Relaxed structures: amorphous SiO2/HfO2 with an oxide layer of 75% Zr and 25% Te

Each slab has the added oxide between SiO2 below and HfO2 above. Learned potentials melted, quenched and relaxed it. DFT then relaxed only its middle, for up to 12 steps.

A slab (Hf24O112Si24Te2Zr6), relaxed in r2SCAN:
168
Lattice="10.5 0 0 0 10.5 0 0 0 30" pbc="T T F"
O 3.506 0.895 5.469
O 6.03 0.002 5.596
O 0.724 1.404 5.619
O 8.492 1.073 5.697
O 3.828 8.836 5.908
Si 4.524 10.298 6.132
Si 2.151 1.126 6.352
Si 7.138 0.727 6.542
Si 9.848 1.529 6.476
O 7.426 4.479 6.525
O 1.508 7.546 6.469
O 4.62 3.964 6.581
O 1.972 4.996 6.678
O 9.909 5.659 6.759
O 9.697 3.078 6.883
Si 2.565 8.672 6.952
O 6.497 2.115 7.112
Si 0.924 6.165 7.143
O 1.912 10.171 7.073
O 2.488 2.455 7.247
Si 6.124 3.7 7.184
Si 3.104 3.962 7.248
Si 8.919 4.444 7.231
O 7.571 10.186 7.725
O 4.598 0.019 7.77
O 9.974 0.565 7.789
O 3.237 8.404 8.426
Si 8.942 10.105 8.607
O 6.092 4.233 8.727
O 3.309 4.565 8.713
O 0.801 6.593 8.712
O 8.658 4.427 8.849
O 9.435 8.549 8.842
Si 4.135 9.627 9.055
O 7.197 6.771 9.254
Si 4.742 4.777 9.588
Si 10.343 7.481 9.664
O 5.423 8.899 9.725
Si 8.171 5.594 9.868
O 3.181 0.001 10.022
O 4.867 6.325 10.073
O 8.968 0.039 10.162
Si 6.044 7.471 10.178
O 9.434 6.399 10.433
O 0.476 8.497 10.746
O 4.923 3.967 11.073
O 7.418 4.85 11.072
Si 2.297 0.663 11.236
O 2.509 2.262 11.246
Si 10.046 9.793 11.185
O 0.69 0.414 11.344
O 6.748 7.757 11.63
O 6.989 2.275 11.724
Si 6.464 3.803 11.787
O 1.907 5.249 11.901
O 9.032 9.198 12.319
O 6.644 10.219 12.469
O 2.877 0.036 12.594
Zr 2.887 3.663 12.591
Si 7.463 8.844 12.636
Si 6.525 1.253 12.916
O 4.955 1.591 13.044
O 10.064 6.069 13.231
Si 1.124 5.716 13.255
O 6.579 4.154 13.367
Si 3.679 0.818 13.744
O 4.123 4.681 13.909
O 1.452 4.289 14.12
O 1.95 6.888 14.061
O 7.417 8.255 14.162
O 7.261 1.463 14.339
O 2.925 2.19 14.254
O 9.74 2.441 14.604
O 4.12 10.171 14.741
Te 5.774 5.035 14.841
Zr 9.107 6.98 14.807
O 10.426 8.47 14.803
Si 8.557 1.62 15.326
O 8.347 5.151 15.448
Si 1.73 6.714 15.665
Zr 3.008 3.761 15.827
O 8.781 0.107 15.903
O 0.269 5.977 15.892
O 5.219 3.682 15.995
Zr 9.979 3.965 15.96
O 2.866 5.665 16.14
O 1.714 0.098 16.185
Zr 6.752 9.261 16.317
Hf 0.071 9.597 16.34
O 1.339 3.009 16.589
O 8.447 2.577 16.655
O 1.824 8.005 16.666
O 8.558 7.981 16.651
O 5.172 8.122 16.673
Zr 3.577 9.957 16.668
O 5.513 0.215 16.789
O 3.202 1.011 18.198
O 3.232 3.758 18.196
O 10.113 3.923 18.228
O 10.411 1.253 18.403
O 7.015 9.06 18.396
O 10.468 9.076 18.367
O 6.935 3.696 18.55
O 3.439 6.501 18.537
O 6.913 6.513 18.476
O 10.457 6.57 18.535
O 3.448 8.979 18.544
O 7.044 1.246 18.589
Hf 1.681 2.355 18.557
Te 5.433 2.353 18.622
Hf 8.68 7.598 18.701
Hf 8.732 2.404 18.772
Hf 1.707 7.579 18.822
Hf 5.165 7.573 18.759
Hf 3.384 4.953 19.877
Hf 10.403 5.041 19.943
Hf 6.934 5.087 19.991
Hf 3.377 10.348 20.011
Hf 6.989 10.26 20.022
Hf 10.451 10.342 19.991
O 5.15 0.909 20.06
O 1.681 0.926 20.221
O 5.155 6.052 20.229
O 8.673 6.134 20.22
O 8.732 0.89 20.282
O 5.104 3.5 20.297
O 1.601 3.563 20.273
O 1.689 6.09 20.252
O 8.741 3.603 20.438
O 1.659 8.864 20.414
O 5.254 8.851 20.402
O 8.687 8.851 20.374
O 3.419 4.707 22.073
O 6.923 4.706 22.069
O 10.434 4.706 22.073
O 3.428 9.955 22.081
O 6.931 9.956 22.082
O 10.432 9.957 22.077
O 3.43 2.179 22.273
O 6.935 2.181 22.27
O 10.433 2.18 22.275
O 3.426 7.431 22.274
O 6.928 7.43 22.265
O 10.427 7.431 22.268
Hf 1.681 3.297 22.561
Hf 5.18 3.296 22.555
Hf 8.684 3.295 22.558
Hf 1.677 8.548 22.561
Hf 5.178 8.548 22.565
Hf 8.679 8.548 22.561
Hf 3.432 0.711 23.664
Hf 6.933 0.713 23.664
Hf 10.433 0.709 23.665
Hf 3.424 5.958 23.658
Hf 6.926 5.96 23.654
Hf 10.427 5.962 23.658
O 1.677 4.668 24.035
O 5.174 4.667 24.024
O 8.677 4.67 24.025
O 1.679 9.917 24.036
O 5.181 9.918 24.038
O 8.686 9.917 24.034
O 1.683 1.86 24.091
O 5.184 1.86 24.084
O 8.682 1.86 24.091
O 1.673 7.11 24.088
O 5.179 7.107 24.086
O 8.674 7.11 24.085

A slab (Hf24O112Si24Te2Zr6), relaxed in r2SCAN:
168
Lattice="10.5 0 0 0 10.5 0 0 0 29" pbc="T T F"
O 4.682 3.587 5.083
O 3.889 1.062 5.168
O 7.399 4.626 5.195
O 5.248 6.187 5.161
O 4.439 8.883 5.258
O 2.062 2.992 5.52
O 0.279 1.008 5.6
Si 5.783 4.693 5.579
Si 3.622 2.554 5.806
O 9.86 3.636 5.771
O 9.553 6.292 5.929
O 8.658 9.953 5.856
Si 5.192 7.603 5.956
Si 4.602 10.347 5.965
O 6.201 0.14 6.132
Si 0.587 2.57 6.092
Si 8.778 4.847 6.096
O 6.732 8.081 6.233
O 0.325 8.695 6.367
Si 10.162 10.208 6.397
Si 7.301 9.563 6.635
Si 10.303 7.266 7.021
O 5.727 4.439 7.171
O 4.367 7.405 7.326
O 3.867 2.398 7.426
O 4.069 10.345 7.51
O 8.222 4.952 7.643
O 1.017 6.368 7.637
O 0.714 2.523 7.708
O 10.142 0.188 7.951
O 7.586 9.566 8.238
Si 6.739 4.906 8.329
O 9.318 7.638 8.265
Si 4.22 1.172 8.452
Si 10.347 1.604 8.719
Si 4.479 6.776 8.799
O 5.851 6.006 9.059
Si 1.645 7.086 9.076
O 1.746 8.752 9.121
O 9.02 2.292 9.248
O 3.033 6.213 9.194
Si 8.438 8.619 9.233
O 5.605 1.336 9.286
O 3.146 0.7 9.573
O 7.12 3.985 9.623
O 4.677 8.104 9.716
O 0.736 0.954 9.913
O 9.803 4.622 9.973
Si 1.875 10.246 9.981
Si 8.592 3.55 10.152
O 7.27 7.96 10.162
O 9.346 9.417 10.302
O 0.814 6.663 10.415
Si 6.043 0.958 10.826
Si 5.83 8.371 10.796
O 7.654 0.82 10.94
Si 0.022 5.475 11.152
O 5.496 9.948 11.271
O 1.986 9.805 11.515
Si 8.738 10.276 11.574
O 8.475 3.407 11.784
O 5.513 2.049 11.865
O 9.257 6.142 12.025
O 0.892 4.513 12.119
O 5.472 7.628 12.17
O 9.936 0.382 12.448
O 7.895 9.263 12.512
Te 8.03 4.946 12.904
O 3.251 3.744 13.115
Zr 0.96 9.81 13.252
Zr 4.608 8.984 13.405
Si 1.833 4.419 13.46
O 2.619 8.437 13.645
O 4.003 0.465 13.718
Zr 4.793 2.504 13.669
O 1.952 5.968 13.913
O 10.218 8.451 13.981
O 9.241 4.55 14.205
Hf 8.264 8.414 14.225
O 7.505 6.575 14.637
O 4.353 6.964 14.643
Si 2.712 7.15 14.646
O 6.184 9 14.569
O 1.157 3.772 14.834
O 1.604 0.318 14.869
O 6.334 1.573 14.939
O 5.715 4.063 14.893
O 3.487 2.204 15.22
Si 3.155 0.555 15.336
Zr 5.854 5.922 15.637
O 8.21 9.627 15.8
O 3.993 9.697 15.802
O 2.279 7.449 16.139
Hf 6.22 10.32 16.112
Te 9.311 0.92 16.235
Zr 9.865 4.651 16.201
O 8.603 3.153 16.401
Hf 6.582 2.865 16.637
Zr 2.127 3.042 16.552
O 2.783 1.056 17.09
O 0.316 1.989 17.08
O 6.678 4.853 17.147
O 7.682 1.063 17.23
O 5.259 1.338 17.169
O 0.981 4.519 17.429
O 9.206 6.041 17.427
O 4.912 6.519 17.432
Hf 3.64 8.111 17.474
O 3.603 3.887 17.632
O 5.566 9.142 17.647
O 9.92 10.289 17.711
Hf 1.22 0.705 18.422
O 2.127 9.371 18.392
Hf 4.211 1.982 18.678
O 2.269 6.677 18.651
O 5.871 3.132 18.799
Hf 5.611 5.101 18.953
O 2.119 2.481 19.078
Hf 2.033 4.707 19.254
Hf 9.06 6.477 19.331
O 7.725 8.17 19.289
O 4.064 8.18 19.628
Hf 5.755 9.289 19.624
Hf 9.026 9.698 19.556
O 10.352 8.073 19.656
O 4.306 0.401 19.871
O 7.299 5.613 19.928
Hf 1.893 8.115 19.906
O 7.316 0.14 20.036
O 3.877 5.182 20.018
O 0.287 5.473 20.026
O 0.264 0.26 20.097
O 2.092 4.18 21.685
O 5.591 4.18 21.684
O 9.086 4.182 21.687
O 2.102 9.43 21.681
O 5.603 9.43 21.685
O 9.097 9.432 21.681
O 2.094 1.459 21.875
O 5.595 1.458 21.881
O 9.094 1.462 21.878
O 2.095 6.709 21.879
O 5.598 6.709 21.881
O 9.097 6.71 21.88
Hf 0.344 0.347 22.16
Hf 3.845 0.345 22.165
Hf 7.346 0.345 22.168
Hf 0.344 5.596 22.167
Hf 3.845 5.596 22.165
Hf 7.345 5.594 22.169
Hf 2.092 2.931 23.268
Hf 5.592 2.933 23.27
Hf 9.092 2.932 23.271
Hf 2.098 8.183 23.267
Hf 5.6 8.183 23.271
Hf 9.098 8.183 23.268
O 0.337 4.227 23.641
O 3.84 4.23 23.642
O 7.335 4.227 23.645
O 0.348 9.479 23.634
O 3.85 9.481 23.642
O 7.351 9.479 23.644
O 0.344 1.784 23.692
O 3.839 1.788 23.69
O 7.343 1.785 23.695
O 0.349 7.037 23.695
O 3.847 7.039 23.69
O 7.349 7.035 23.696

A slab (Hf24O112Si24Te2Zr6), relaxed in r2SCAN:
168
Lattice="10.5 0 0 0 10.5 0 0 0 30" pbc="T T F"
O 6.951 3.549 5.485
O 6.337 0.711 5.555
O 8.089 6.135 5.811
O 4.456 2.57 5.856
O 9.718 8.455 5.868
Si 6.037 2.273 5.997
O 7.079 8.586 6.037
O 1.895 8.942 6.019
O 0.237 0.528 6.162
Si 8.378 7.651 6.403
O 2.039 2.406 6.492
Si 7.242 4.876 6.458
O 3.613 6.975 6.547
Si 0.393 9.435 6.461
O 4.548 9.423 6.527
Si 6.135 9.835 6.477
O 5.799 5.492 6.851
Si 3.227 8.515 6.874
O 9.952 2.892 6.983
Si 0.662 1.818 7.068
Si 3.451 2.865 7.112
O 3.433 4.455 7.394
Si 4.321 5.8 7.417
O 6.229 2.314 7.594
O 8.01 4.345 7.802
O 8.595 7.397 7.99
O 6.647 10.227 7.974
O 0.296 9.447 8.074
Si 8.977 3.139 8.266
O 2.76 8.645 8.448
O 3.767 2.085 8.529
Si 6.831 1.205 8.595
O 0.946 1.65 8.679
O 8.358 1.677 8.697
O 4.397 6.359 8.914
Si 1.286 8.733 9.136
O 0.512 7.299 9.312
Si 9.364 7.321 9.381
O 9.935 3.494 9.562
Si 0.634 2.488 10.007
O 6.27 1.157 10.08
Si 3.654 2.764 10.057
O 8.947 5.964 10.143
O 8.798 8.588 10.236
O 4.567 4.119 10.28
O 2.081 3.222 10.381
Si 4.388 5.793 10.449
O 1.238 9.546 10.521
O 4.031 1.577 11.134
O 5.509 6.803 11.117
O 0.236 1.463 11.18
Si 5.405 0.673 11.343
O 3.064 5.889 11.374
O 5.11 9.567 11.37
Si 9.274 5.763 11.713
Si 0.596 10.459 11.712
Si 8.772 8.581 11.864
O 0.041 4.817 12.004
Si 5.633 8.148 12.046
O 9.598 7.254 12.321
O 9.681 9.856 12.313
O 7.928 5.221 12.396
O 7.222 8.466 12.381
Zr 1.894 4.819 12.613
O 6.173 1.124 12.69
O 1.734 0.068 12.834
O 2.439 3.041 13.232
O 4.655 7.822 13.304
Si 7.777 4.917 13.979
Zr 2.669 1.318 14.053
O 8.093 3.321 14.107
Zr 6.607 2.033 14.405
O 6.246 5.074 14.465
O 1.756 5.498 14.46
O 8.661 6.069 14.764
O 4.562 1.746 14.875
Si 4.19 7.834 14.868
O 2.812 8.648 15.107
O 1.364 1.236 15.467
O 4.127 6.369 15.624
O 5.421 8.556 15.573
O 8.079 8.716 15.821
O 6.831 0.814 15.945
Si 8.501 7.155 15.985
Te 0.977 8.279 16.021
Zr 2.429 5.065 16.266
O 4.071 3.894 16.39
Hf 5.678 5.187 16.386
O 6.532 3.332 16.508
O 9.254 3.163 16.692
O 9.877 7.227 16.848
Hf 6.468 9.515 16.794
Hf 4.956 2.009 16.947
O 7.255 6.537 16.861
Hf 0.195 1.917 16.952
O 1.458 3.503 17.103
O 1.87 6.931 17.066
O 4.491 10.489 17.23
O 1.16 9.599 17.352
Zr 7.985 2.954 18.217
O 9.211 1.24 18.313
O 3.604 2.018 18.43
Hf 2.81 10.479 18.409
O 5.815 5.309 18.517
O 6.248 1.777 18.57
O 3.241 5.118 18.598
O 6.351 8.52 18.617
O 1.185 1.5 18.767
O 8.406 4.951 18.788
O 3.282 8.532 18.82
Hf 7.316 6.656 19.014
O 0.825 5.144 19.101
Hf 2.117 3.416 19.179
Hf 2.259 6.792 19.22
O 3.712 0.051 20.17
Hf 10.077 1.348 20.223
O 8.921 3.021 20.153
Zr 4.902 8.73 20.235
Hf 5.064 1.671 20.272
Hf 9.807 4.911 20.291
Hf 4.793 5.014 20.277
O 8.912 6.928 20.318
Te 10.104 8.704 20.318
O 3.619 3.35 20.529
O 3.725 6.77 20.55
O 8.914 10.176 20.611
O 0.839 3.219 20.746
O 6.144 3.415 20.742
O 6.208 6.781 20.691
O 0.969 10.188 20.706
O 0.99 7.083 20.771
O 6.072 10.362 20.77
O 5.015 1.581 22.381
O 10.266 1.581 22.374
O 5.015 5.081 22.381
O 10.266 5.082 22.375
O 5.016 8.58 22.381
O 10.267 8.58 22.376
O 2.293 1.576 22.576
O 7.541 1.576 22.576
O 2.293 5.076 22.574
O 7.542 5.077 22.576
O 2.295 8.576 22.573
O 7.544 8.575 22.576
Hf 1.181 3.326 22.859
Hf 6.43 3.326 22.865
Hf 1.181 6.826 22.858
Hf 6.43 6.826 22.865
Hf 1.182 10.326 22.86
Hf 6.431 10.325 22.865
Hf 3.766 1.575 23.965
Hf 9.019 1.575 23.96
Hf 3.765 5.075 23.965
Hf 9.018 5.076 23.961
Hf 3.766 8.575 23.964
Hf 9.019 8.574 23.962
O 5.062 3.328 24.339
O 10.313 3.327 24.331
O 5.062 6.829 24.339
O 10.314 6.829 24.333
O 5.062 10.328 24.337
O 10.313 10.33 24.332
O 2.621 3.327 24.387
O 7.873 3.326 24.387
O 2.62 6.826 24.386
O 7.873 6.825 24.389
O 2.621 10.326 24.387
O 7.873 10.325 24.388

A slab (Hf24O112Si24Te2Zr6), relaxed in r2SCAN:
168
Lattice="10.5 0 0 0 10.5 0 0 0 30" pbc="T T F"
O 7.549 8.555 5.497
O 10.416 8.448 5.633
O 9.002 6.321 5.678
O 5.518 10.246 5.841
O 6.22 2.295 6.028
Si 8.935 7.883 6.038
O 3.552 1.296 6.138
O 8.865 1.651 6.221
O 2.268 9.375 6.25
O 2.024 6.709 6.29
O 0.997 1.225 6.367
O 0.493 4.634 6.436
Si 5.123 1.172 6.518
O 8.237 4.099 6.488
Si 1.264 8.144 6.537
Si 6.49 9.203 6.575
Si 7.66 2.62 6.74
Si 9.44 5.14 6.706
Si 2.34 0.419 6.772
Si 10.136 1.412 7.191
Si 1.809 5.321 7.157
O 5.609 8.139 7.431
O 3.163 4.462 7.459
O 8.773 8.165 7.646
O 7.305 10.165 7.624
O 9.89 0.076 8.07
O 0.75 8.021 8.086
O 5.156 1.197 8.156
O 10.246 2.674 8.22
O 9.471 5.821 8.184
O 7.465 2.416 8.344
Si 8.641 9.618 8.348
O 2.434 0.303 8.382
O 1.423 5.681 8.71
O 5.323 3.706 8.856
Si 4.047 4.688 8.851
O 4.529 6.225 8.862
Si 0.167 6.698 8.882
Si 5.025 7.752 8.907
Si 6.013 2.256 9.053
O 3.753 8.69 9.323
Si 2.863 9.94 9.646
Si 10.265 2.482 9.915
O 8.389 9.526 9.923
O 6.163 8.045 10.039
O 3.265 4.492 10.229
O 0.798 3.598 10.422
O 10.264 7.119 10.397
O 1.58 9.348 10.415
O 0.309 1.042 10.47
O 3.643 0.451 10.613
O 6.026 1.776 10.554
O 8.886 2.647 10.763
Si 7.262 8.863 10.899
Si 2.154 3.91 11.225
Si 0.814 10.345 11.422
Si 9.754 7.72 11.828
O 8.124 7.833 11.806
O 6.652 10.049 11.812
O 2.843 2.617 11.857
Si 3.284 1.111 12.044
Si 6.153 1.093 12.008
O 10.282 9.307 12.179
Si 8.696 2.644 12.41
O 1.824 4.928 12.433
O 1.917 0.338 12.532
O 4.722 1.02 12.804
O 7.202 2.06 12.761
O 9.074 4.106 12.966
O 9.682 1.563 13.144
O 10.282 6.974 13.135
Te 3.529 5.468 13.818
Zr 0.163 4.968 13.929
O 3.977 3.726 14.22
O 2.218 8.381 14.241
O 0.83 3.138 14.425
Zr 0.398 9.042 14.505
Si 10.38 1.845 14.632
O 1.944 5.791 14.867
O 0.579 0.443 15.019
Te 6.731 8.72 15.124
O 8.895 8.707 15.118
O 4.665 8.694 15.538
O 4.316 5.907 15.585
O 9.718 5.361 15.7
O 9.307 2.278 15.773
Hf 2.948 7.582 15.916
O 4.659 1.811 16.028
O 6.842 4.014 16.034
O 7.114 7.113 15.961
Zr 4.941 3.736 16.138
O 0.614 8.038 16.284
Hf 9.146 7.22 16.614
O 6.602 9.82 16.649
Zr 4.342 0.012 16.732
Zr 8.67 3.857 16.805
O 2.676 9.285 16.985
O 8.315 5.783 17.846
O 2.668 6.858 18.015
O 2.953 0.948 18.174
O 4.99 4.097 18.186
O 8.598 8.389 18.186
O 10.411 3.691 18.327
O 2.445 3.637 18.407
O 0.117 6.942 18.428
Hf 1.266 8.732 18.387
O 0.348 0.075 18.51
O 5.131 10.371 18.51
O 7.74 3.442 18.66
O 5.721 7.165 18.658
Hf 1.323 1.935 18.806
Hf 6.564 5.277 18.832
Hf 1.421 5.352 18.807
Hf 6.772 9.209 18.872
O 7.742 0.435 19.105
O 2.769 8.911 19.748
Zr 4.052 7.224 19.884
Hf 9.132 7.161 19.947
Hf 3.863 0.29 20.003
Hf 3.918 3.606 19.957
Hf 9.172 3.776 20.007
Hf 9.341 10.421 19.981
O 2.774 5.473 20.22
O 10.192 1.898 20.333
O 7.944 5.472 20.346
O 0.082 8.712 20.35
O 2.455 1.925 20.416
O 5.067 1.945 20.417
O 0.037 5.324 20.402
O 5.262 5.261 20.449
O 7.969 8.745 20.491
O 5.23 8.932 20.484
O 4.082 0.119 22.098
O 9.332 0.117 22.09
O 4.076 3.622 22.1
O 9.329 3.625 22.09
O 4.078 7.119 22.1
O 9.329 7.118 22.09
O 1.359 0.114 22.289
O 6.606 0.116 22.291
O 1.356 3.613 22.292
O 6.603 3.618 22.295
O 1.357 7.113 22.294
O 6.605 7.116 22.296
Hf 0.246 1.863 22.574
Hf 5.494 1.866 22.584
Hf 0.243 5.364 22.577
Hf 5.491 5.367 22.585
Hf 0.246 8.863 22.575
Hf 5.494 8.867 22.584
Hf 2.829 0.113 23.682
Hf 8.083 0.115 23.676
Hf 2.827 3.612 23.684
Hf 8.081 3.617 23.678
Hf 2.828 7.113 23.684
Hf 8.082 7.115 23.679
O 9.376 1.869 24.044
O 9.376 8.865 24.046
O 1.682 1.861 24.105
O 4.124 1.866 24.055
O 6.937 1.866 24.105
O 1.681 5.361 24.107
O 4.122 5.367 24.058
O 6.934 5.366 24.108
O 9.375 5.369 24.051
O 1.682 8.865 24.106
O 4.124 8.865 24.055
O 6.936 8.868 24.106

A slab (Hf24O112Si24Te2Zr6), relaxed in r2SCAN:
168
Lattice="10.5 0 0 0 10.5 0 0 0 29" pbc="T T F"
O 5.884 4.93 5.268
O 6.747 2.186 5.354
O 7.482 9.965 5.42
O 4.007 6.961 5.553
O 6.456 7.503 5.566
O 4.28 2.982 5.717
O 2.395 1.121 5.836
O 2.08 8.963 5.761
Si 5.82 3.424 5.924
O 1.711 3.65 5.92
O 1.597 6.34 5.89
Si 5.43 6.338 5.996
Si 7.099 0.85 6.221
Si 2.645 7.499 6.242
Si 7.484 8.54 6.232
O 9.919 5.189 6.34
O 8.898 7.745 6.279
Si 2.865 2.581 6.357
Si 1.023 4.974 6.531
Si 1.762 10.338 6.591
O 0.201 0.15 6.92
O 5.765 0.5 7.12
O 8.332 1.097 7.241
Si 9.241 6.435 7.169
O 6.34 3.605 7.465
O 5.428 6.012 7.611
O 2.886 7.628 7.847
O 7.07 8.876 7.78
O 7.943 5.783 7.86
O 3.097 2.569 7.957
O 2.472 10.2 8.035
Si 9.657 0.679 8.051
O 1.308 4.886 8.133
Si 6.574 5.019 8.248
O 10.321 6.966 8.29
Si 6.027 9.979 8.371
O 10.076 2.051 8.845
Si 3.154 8.936 8.769
O 4.735 9.194 8.899
Si 0.464 5.75 9.222
O 9.324 10.089 9.206
O 6.54 0.407 9.561
Si 3.132 2.597 9.563
O 10.017 4.554 9.832
O 6.639 4.756 9.799
O 4.304 3.616 10.017
Si 0.081 3.036 10.053
O 1.698 3.056 10.141
O 2.565 8.66 10.234
O 3.469 1.174 10.308
O 1.27 6.377 10.435
Si 5.706 3.888 10.779
Si 9.149 9.861 10.803
Si 6.597 0.913 11.081
O 8.665 8.316 11.097
O 6.507 2.528 11.161
Si 2.285 7.374 11.186
O 3.657 6.564 11.415
O 0.042 10.126 11.529
O 8.03 0.329 11.563
O 10.142 2.594 11.577
Si 3.806 0.914 11.888
O 5.34 0.337 11.952
O 5.535 4.876 12.02
O 3.804 2.391 12.592
Si 4.404 5.839 12.64
O 1.677 7.869 12.578
O 2.767 0.047 12.731
O 8.198 6.008 12.667
Te 7.945 7.845 12.859
Si 10.442 2.642 13.157
Zr 1.036 9.64 13.156
O 3.419 4.849 13.451
O 1.434 3.288 13.599
O 5.006 6.939 13.626
Si 3.085 3.303 13.695
O 9.604 8.217 13.726
O 10.413 1.181 13.873
O 9.557 3.757 13.966
O 6.177 4.059 14.479
Zr 7.866 5.052 14.467
O 7.363 6.987 14.988
O 5.802 9.55 15.096
O 3.539 2.891 15.204
O 0.787 9.53 15.194
O 1.76 5.972 15.333
Hf 0.524 4.494 15.488
Zr 5.382 7.613 15.467
Te 5.494 0.764 15.748
O 9.496 5.765 15.675
Zr 10.082 7.917 15.772
Hf 10.132 0.859 15.939
O 8.441 1.972 15.871
Hf 5.107 4.088 16.146
O 3.529 8.232 16.181
O 8.965 9.595 16.167
O 0.826 2.554 16.254
O 4.613 5.961 16.392
O 3.766 0.513 16.582
O 7.052 4.564 16.842
Hf 2.655 6.113 17.179
O 5.557 2.448 17.254
O 6.515 0.296 17.376
Hf 2.615 2.243 17.405
O 3.292 4.129 17.437
O 0.865 4.933 17.447
O 1.162 7.802 17.402
O 1.323 0.363 17.49
O 6.519 7.812 17.525
O 9.098 7.548 17.639
Zr 7.701 2.526 17.657
Hf 2.79 9.269 17.665
Zr 8.019 9.378 17.996
O 9.185 0.961 18.064
Hf 7.954 5.877 18.137
O 8.926 3.948 18.375
O 3.59 7.27 18.595
O 4.354 9.615 18.887
O 3.613 1.753 19.037
Hf 0.264 0.505 19.234
Hf 5.345 0.907 19.209
Hf 0.204 4.383 19.24
Hf 0.162 7.609 19.233
Hf 5.373 7.81 19.231
O 1.07 2.468 19.304
O 9.51 9.337 19.396
O 6.922 2.15 19.575
O 9.424 6.021 19.569
O 6.662 6.138 19.573
O 1.556 9.363 19.609
O 1.48 5.984 19.67
O 6.743 9.456 19.666
O 0.334 0.7 21.313
O 5.585 0.697 21.315
O 0.33 4.187 21.323
O 5.581 4.187 21.317
O 0.332 7.686 21.312
O 5.583 7.687 21.31
O 2.858 0.69 21.504
O 8.109 0.694 21.511
O 2.855 4.186 21.517
O 8.106 4.19 21.52
O 2.854 7.684 21.501
O 8.106 7.692 21.508
Hf 1.739 2.437 21.803
Hf 6.99 2.441 21.805
Hf 1.738 5.934 21.802
Hf 6.991 5.94 21.799
Hf 1.743 9.438 21.79
Hf 6.993 9.442 21.798
Hf 4.324 0.687 22.894
Hf 9.578 0.691 22.898
Hf 4.326 4.185 22.9
Hf 9.574 4.189 22.906
Hf 4.323 7.685 22.889
Hf 9.575 7.69 22.895
O 0.366 2.437 23.277
O 3.175 2.433 23.329
O 5.614 2.439 23.274
O 8.427 2.44 23.334
O 0.365 5.942 23.274
O 3.176 5.94 23.326
O 5.614 5.939 23.266
O 8.425 5.945 23.328
O 0.366 9.442 23.257
O 3.176 9.435 23.315
O 5.614 9.438 23.262
O 8.427 9.441 23.326
